Relaxed structures from a DFT study of AlHI adsorbed on Al/Ir-terminated IrAl(110)

They can include metastable forms and reference structures, such as a clean host or a free molecule. Learned potentials proposed many of the starting structures, and made any amorphous part.

A slab (Al33HIIr32), relaxed in rev-vdW-DF2 with the first 32 atoms held:
67
Lattice="10.4141 0 0 -3.4714 9.8185 0 0 0 22.5" pbc="T T F"
Ir 0.868 1.227 6
Al 3.471 1.227 6
Ir 6.075 1.227 6
Al 8.678 1.227 6
Al 0 3.682 6
Ir 2.603 3.682 6
Al 5.207 3.682 6
Ir 7.81 3.682 6
Ir -0.868 6.136 6
Al 1.736 6.136 6
Ir 4.339 6.136 6
Al 6.943 6.136 6
Al -1.736 8.591 6
Ir 0.868 8.591 6
Al 3.471 8.591 6
Ir 6.075 8.591 6
Al 0 0 8.126
Ir 2.603 0 8.126
Al 5.207 0 8.126
Ir 7.81 0 8.126
Ir -0.868 2.455 8.126
Al 1.736 2.455 8.126
Ir 4.339 2.455 8.126
Al 6.943 2.455 8.126
Al -1.736 4.909 8.126
Ir 0.868 4.909 8.126
Al 3.471 4.909 8.126
Ir 6.075 4.909 8.126
Ir -2.603 7.364 8.126
Al 0 7.364 8.126
Ir 2.603 7.364 8.126
Al 5.207 7.364 8.126
Ir 6.095 1.207 10.221
Ir 0.855 1.25 10.224
Ir 2.605 3.683 10.193
Ir 7.862 3.651 10.241
Ir -0.887 6.142 10.213
Ir 4.345 6.134 10.194
Ir 0.851 8.61 10.208
Al 3.45 8.563 10.25
Ir 6.062 8.585 10.212
Al 3.484 1.24 10.295
Al 8.673 1.224 10.282
Al 0.016 3.706 10.275
Al 5.213 3.684 10.259
Al 1.742 6.14 10.271
Al 6.939 6.12 10.298
Al -1.735 8.591 10.256
Ir 4.357 2.5 12.29
Ir 0.897 4.926 12.282
Ir 6.045 4.887 12.291
Ir -2.536 7.37 12.327
Ir 2.619 7.362 12.286
Ir -0.856 9.766 12.317
Ir 4.325 9.784 12.344
Al 6.927 9.809 12.293
Ir -0.848 2.491 12.45
Al 1.805 2.481 12.437
Al 6.891 2.488 12.446
Al 5.194 0.014 12.529
Al 8.661 4.926 12.515
Al 0.076 7.332 12.474
Al 5.205 7.311 12.492
Al 3.473 4.928 12.605
H -0.103 2.406 13.918
Al 8.593 1.065 14.323
I -2.138 8.893 14.689

A slab (Al33HIIr32), relaxed in rev-vdW-DF2 with the first 32 atoms held:
67
Lattice="10.4141 0 0 -3.4714 9.8185 0 0 0 22.5" pbc="T T F"
Ir 0.868 1.227 6
Al 3.471 1.227 6
Ir 6.075 1.227 6
Al 8.678 1.227 6
Al 0 3.682 6
Ir 2.603 3.682 6
Al 5.207 3.682 6
Ir 7.81 3.682 6
Ir -0.868 6.136 6
Al 1.736 6.136 6
Ir 4.339 6.136 6
Al 6.943 6.136 6
Al -1.736 8.591 6
Ir 0.868 8.591 6
Al 3.471 8.591 6
Ir 6.075 8.591 6
Al 0 0 8.126
Ir 2.603 0 8.126
Al 5.207 0 8.126
Ir 7.81 0 8.126
Ir -0.868 2.455 8.126
Al 1.736 2.455 8.126
Ir 4.339 2.455 8.126
Al 6.943 2.455 8.126
Al -1.736 4.909 8.126
Ir 0.868 4.909 8.126
Al 3.471 4.909 8.126
Ir 6.075 4.909 8.126
Ir -2.603 7.364 8.126
Al 0 7.364 8.126
Ir 2.603 7.364 8.126
Al 5.207 7.364 8.126
Ir 0.869 1.229 10.199
Ir 6.072 1.227 10.193
Ir 2.605 3.679 10.193
Ir 7.785 3.697 10.217
Ir 4.363 6.117 10.217
Ir -0.891 6.159 10.21
Ir 0.87 8.592 10.199
Ir 6.105 8.575 10.21
Al 3.47 1.223 10.263
Al 8.68 1.224 10.267
Al -0.002 3.685 10.275
Al 5.197 3.667 10.296
Al 1.733 6.136 10.267
Al 6.938 6.129 10.299
Al -1.719 8.613 10.28
Al 3.476 8.589 10.275
Ir 2.623 0.025 12.285
Ir 7.815 0.008 12.274
Ir 4.31 2.412 12.28
Ir 9.536 2.448 12.274
Ir 0.876 4.915 12.274
Ir 2.603 7.35 12.274
Ir 6.065 4.893 12.375
Ir -2.598 7.368 12.372
Al 0.004 0.01 12.505
Al 6.934 2.422 12.479
Al 1.714 2.459 12.543
Al -1.691 4.903 12.455
Al 3.446 4.888 12.479
Al 0.01 7.369 12.506
Al 5.188 7.403 12.454
Al 1.75 9.798 12.542
Al 7.66 7.158 14.718
I 6.124 4.98 15.164
H -2.364 7.723 16.149

A slab (Al33HIIr32), relaxed in rev-vdW-DF2 with the first 32 atoms held:
67
Lattice="10.4141 0 0 -3.4714 9.8185 0 0 0 22.5" pbc="T T F"
Ir 0.868 1.227 6
Al 3.471 1.227 6
Ir 6.075 1.227 6
Al 8.678 1.227 6
Al 0 3.682 6
Ir 2.603 3.682 6
Al 5.207 3.682 6
Ir 7.81 3.682 6
Ir -0.868 6.136 6
Al 1.736 6.136 6
Ir 4.339 6.136 6
Al 6.943 6.136 6
Al -1.736 8.591 6
Ir 0.868 8.591 6
Al 3.471 8.591 6
Ir 6.075 8.591 6
Al 0 0 8.126
Ir 2.603 0 8.126
Al 5.207 0 8.126
Ir 7.81 0 8.126
Ir -0.868 2.455 8.126
Al 1.736 2.455 8.126
Ir 4.339 2.455 8.126
Al 6.943 2.455 8.126
Al -1.736 4.909 8.126
Ir 0.868 4.909 8.126
Al 3.471 4.909 8.126
Ir 6.075 4.909 8.126
Ir -2.603 7.364 8.126
Al 0 7.364 8.126
Ir 2.603 7.364 8.126
Al 5.207 7.364 8.126
Ir 0.864 1.228 10.197
Ir 6.09 1.225 10.208
Ir 2.602 3.686 10.197
Ir 7.79 3.689 10.213
Ir 4.334 6.13 10.213
Ir -0.882 6.153 10.213
Ir 0.874 8.578 10.208
Ir 6.079 8.598 10.213
Al 3.466 1.231 10.279
Al 8.682 1.24 10.298
Al -0.001 3.683 10.261
Al 5.199 3.672 10.261
Al 1.725 6.129 10.297
Al 6.948 6.133 10.299
Al -1.729 8.602 10.261
Al 3.466 8.595 10.263
Ir 7.727 0.013 12.326
Ir -0.839 2.475 12.287
Ir 4.334 2.484 12.281
Ir 0.858 4.876 12.287
Ir 2.564 7.438 12.327
Al 5.213 7.359 12.33
Ir -0.898 9.813 12.281
Ir 6.061 4.915 12.361
Ir 7.799 7.375 12.362
Al 10.395 0.013 12.508
Al 5.122 0.06 12.451
Al 1.744 2.449 12.549
Al 6.957 2.49 12.548
Al -1.707 4.889 12.455
Al 3.453 4.922 12.508
Al -0.029 7.339 12.548
Al 6.864 6.192 14.323
I 3.84 8.331 14.678
H 6.888 6.171 15.912

A slab (Al33HIIr32), relaxed in rev-vdW-DF2 with the first 32 atoms held:
67
Lattice="10.4141 0 0 -3.4714 9.8185 0 0 0 22.5" pbc="T T F"
Ir 0.868 1.227 6
Al 3.471 1.227 6
Ir 6.075 1.227 6
Al 8.678 1.227 6
Al 0 3.682 6
Ir 2.603 3.682 6
Al 5.207 3.682 6
Ir 7.81 3.682 6
Ir -0.868 6.136 6
Al 1.736 6.136 6
Ir 4.339 6.136 6
Al 6.943 6.136 6
Al -1.736 8.591 6
Ir 0.868 8.591 6
Al 3.471 8.591 6
Ir 6.075 8.591 6
Al 0 0 8.126
Ir 2.603 0 8.126
Al 5.207 0 8.126
Ir 7.81 0 8.126
Ir -0.868 2.455 8.126
Al 1.736 2.455 8.126
Ir 4.339 2.455 8.126
Al 6.943 2.455 8.126
Al -1.736 4.909 8.126
Ir 0.868 4.909 8.126
Al 3.471 4.909 8.126
Ir 6.075 4.909 8.126
Ir -2.603 7.364 8.126
Al 0 7.364 8.126
Ir 2.603 7.364 8.126
Al 5.207 7.364 8.126
Ir 0.84 1.246 10.21
Ir 6.098 1.21 10.23
Ir 2.595 3.689 10.201
Ir 7.831 3.666 10.211
Ir -0.864 6.135 10.203
Ir 4.316 6.154 10.207
Ir 0.886 8.576 10.204
Ir 6.044 8.609 10.231
Al 3.457 1.229 10.267
Al 8.674 1.226 10.315
Al 0.009 3.702 10.254
Al 5.202 3.69 10.26
Al 1.728 6.131 10.287
Al 6.947 6.127 10.265
Al -1.732 8.592 10.261
Al 3.471 8.595 10.27
Ir 4.306 2.475 12.271
Ir 0.85 4.896 12.292
Ir 6.055 4.912 12.265
Ir -2.59 7.356 12.271
Ir 2.602 7.434 12.325
Ir -0.876 9.817 12.267
Ir -0.862 2.475 12.356
Al 6.877 2.514 12.441
Al 5.276 7.31 12.445
Al -3.414 9.792 12.435
Ir 7.781 0.017 12.476
Al 5.121 0.057 12.455
Al 3.461 4.913 12.486
Al 8.646 4.907 12.544
Al -0.014 7.369 12.507
Al 1.727 2.434 12.551
Al 8.798 1.454 14.361
I 3.564 8.315 14.756
H 8.714 1.321 15.941

A slab (Al33HIIr32), relaxed in rev-vdW-DF2 with the first 32 atoms held:
67
Lattice="10.4141 0 0 -3.4714 9.8185 0 0 0 22.5" pbc="T T F"
Ir 0.868 1.227 6
Al 3.471 1.227 6
Ir 6.075 1.227 6
Al 8.678 1.227 6
Al 0 3.682 6
Ir 2.603 3.682 6
Al 5.207 3.682 6
Ir 7.81 3.682 6
Ir -0.868 6.136 6
Al 1.736 6.136 6
Ir 4.339 6.136 6
Al 6.943 6.136 6
Al -1.736 8.591 6
Ir 0.868 8.591 6
Al 3.471 8.591 6
Ir 6.075 8.591 6
Al 0 0 8.126
Ir 2.603 0 8.126
Al 5.207 0 8.126
Ir 7.81 0 8.126
Ir -0.868 2.455 8.126
Al 1.736 2.455 8.126
Ir 4.339 2.455 8.126
Al 6.943 2.455 8.126
Al -1.736 4.909 8.126
Ir 0.868 4.909 8.126
Al 3.471 4.909 8.126
Ir 6.075 4.909 8.126
Ir -2.603 7.364 8.126
Al 0 7.364 8.126
Ir 2.603 7.364 8.126
Al 5.207 7.364 8.126
Ir 0.869 1.228 10.198
Ir 6.054 1.237 10.21
Ir 2.618 3.665 10.21
Ir 7.769 3.714 10.231
Ir -0.873 6.14 10.196
Ir 4.385 6.107 10.233
Ir 0.867 8.593 10.198
Ir 6.079 8.588 10.197
Al 3.458 1.209 10.271
Al 8.68 1.229 10.274
Al -0.002 3.684 10.261
Al 5.2 3.672 10.294
Al 1.737 6.14 10.274
Al 6.958 6.159 10.289
Al -1.731 8.599 10.265
Al 3.474 8.59 10.261
Ir -0.848 2.472 12.271
Ir 0.844 4.904 12.271
Ir -2.575 7.408 12.282
Ir 2.607 7.394 12.271
Ir -0.873 9.814 12.286
Ir 4.339 9.796 12.271
Al 7.002 2.394 12.423
Ir 4.345 2.463 12.358
Al 3.392 4.952 12.424
Al 5.206 0.011 12.549
Al 10.404 0.025 12.535
Al 1.742 2.46 12.548
Al -1.716 4.923 12.502
Ir 6.091 4.95 12.482
Al 0.023 7.365 12.534
Al 5.209 7.391 12.513
H 6.396 5.206 14.07
Al 5.103 3.562 14.333
I 5.165 3.651 16.805

A slab (Al33HIIr32), relaxed in rev-vdW-DF2 with the first 32 atoms held:
67
Lattice="10.4141 0 0 -3.4714 9.8185 0 0 0 22.5" pbc="T T F"
Ir 0.868 1.227 6
Al 3.471 1.227 6
Ir 6.075 1.227 6
Al 8.678 1.227 6
Al 0 3.682 6
Ir 2.603 3.682 6
Al 5.207 3.682 6
Ir 7.81 3.682 6
Ir -0.868 6.136 6
Al 1.736 6.136 6
Ir 4.339 6.136 6
Al 6.943 6.136 6
Al -1.736 8.591 6
Ir 0.868 8.591 6
Al 3.471 8.591 6
Ir 6.075 8.591 6
Al 0 0 8.126
Ir 2.603 0 8.126
Al 5.207 0 8.126
Ir 7.81 0 8.126
Ir -0.868 2.455 8.126
Al 1.736 2.455 8.126
Ir 4.339 2.455 8.126
Al 6.943 2.455 8.126
Al -1.736 4.909 8.126
Ir 0.868 4.909 8.126
Al 3.471 4.909 8.126
Ir 6.075 4.909 8.126
Ir -2.603 7.364 8.126
Al 0 7.364 8.126
Ir 2.603 7.364 8.126
Al 5.207 7.364 8.126
Ir 0.864 1.231 10.197
Ir 6.076 1.225 10.198
Ir 2.559 3.711 10.232
Ir 7.816 3.679 10.197
Ir -0.825 6.104 10.232
Ir 4.324 6.153 10.21
Ir 0.889 8.582 10.21
Ir 6.074 8.591 10.198
Al 3.469 1.228 10.261
Al 8.674 1.22 10.266
Al -0.015 3.659 10.289
Al 5.206 3.679 10.274
Al 1.743 6.146 10.294
Al 6.945 6.134 10.261
Al -1.738 8.589 10.274
Al 3.485 8.61 10.271
Ir 2.603 0.022 12.271
Ir 7.815 0.004 12.286
Ir 4.334 2.426 12.271
Ir 9.517 2.412 12.283
Ir 6.098 4.914 12.271
Ir 7.788 7.348 12.271
Al 3.55 4.869 12.424
Al -0.062 7.423 12.423
Ir 2.599 7.355 12.359
Al 1.733 2.428 12.508
Al 6.919 2.454 12.535
Ir 0.846 4.871 12.483
Al 8.657 4.897 12.506
Al 5.199 7.359 12.549
Al -3.462 9.794 12.535
Al 1.736 9.808 12.549
H 0.604 4.567 14.073
Al 1.829 6.263 14.333
I 1.767 6.176 16.805

A slab (Al33HIIr32), relaxed in rev-vdW-DF2 with the first 32 atoms held:
67
Lattice="10.4141 0 0 -3.4714 9.8185 0 0 0 22.5" pbc="T T F"
Ir 0.868 1.227 6
Al 3.471 1.227 6
Ir 6.075 1.227 6
Al 8.678 1.227 6
Al 0 3.682 6
Ir 2.603 3.682 6
Al 5.207 3.682 6
Ir 7.81 3.682 6
Ir -0.868 6.136 6
Al 1.736 6.136 6
Ir 4.339 6.136 6
Al 6.943 6.136 6
Al -1.736 8.591 6
Ir 0.868 8.591 6
Al 3.471 8.591 6
Ir 6.075 8.591 6
Al 0 0 8.126
Ir 2.603 0 8.126
Al 5.207 0 8.126
Ir 7.81 0 8.126
Ir -0.868 2.455 8.126
Al 1.736 2.455 8.126
Ir 4.339 2.455 8.126
Al 6.943 2.455 8.126
Al -1.736 4.909 8.126
Ir 0.868 4.909 8.126
Al 3.471 4.909 8.126
Ir 6.075 4.909 8.126
Ir -2.603 7.364 8.126
Al 0 7.364 8.126
Ir 2.603 7.364 8.126
Al 5.207 7.364 8.126
Ir 0.889 1.218 10.21
Ir 6.073 1.227 10.198
Ir 2.603 3.68 10.198
Ir 7.806 3.686 10.196
Ir 4.344 6.134 10.197
Ir -0.912 6.165 10.232
Ir 0.853 8.608 10.21
Ir 6.119 8.558 10.233
Al 3.484 1.246 10.271
Al 8.676 1.225 10.274
Al -0.002 3.683 10.261
Al 5.202 3.675 10.266
Al 1.735 6.134 10.274
Al 6.927 6.114 10.289
Al -1.728 8.601 10.294
Al 3.474 8.589 10.261
Ir -0.87 2.477 12.271
Ir 4.343 2.46 12.286
Ir 0.86 4.883 12.271
Ir 6.044 4.867 12.283
Ir 2.626 7.37 12.271
Ir 4.314 9.804 12.271
Al 10.349 0.06 12.425
Al 0.078 7.326 12.423
Ir -0.874 9.81 12.358
Al 1.734 2.446 12.549
Al 6.95 2.431 12.535
Al 3.446 4.909 12.535
Al 8.674 4.885 12.502
Ir 7.78 7.332 12.482
Al 5.183 7.353 12.511
Al 1.726 9.815 12.549
H 7.616 6.973 14.071
Al -1.654 8.726 14.333
I -1.717 8.636 16.806
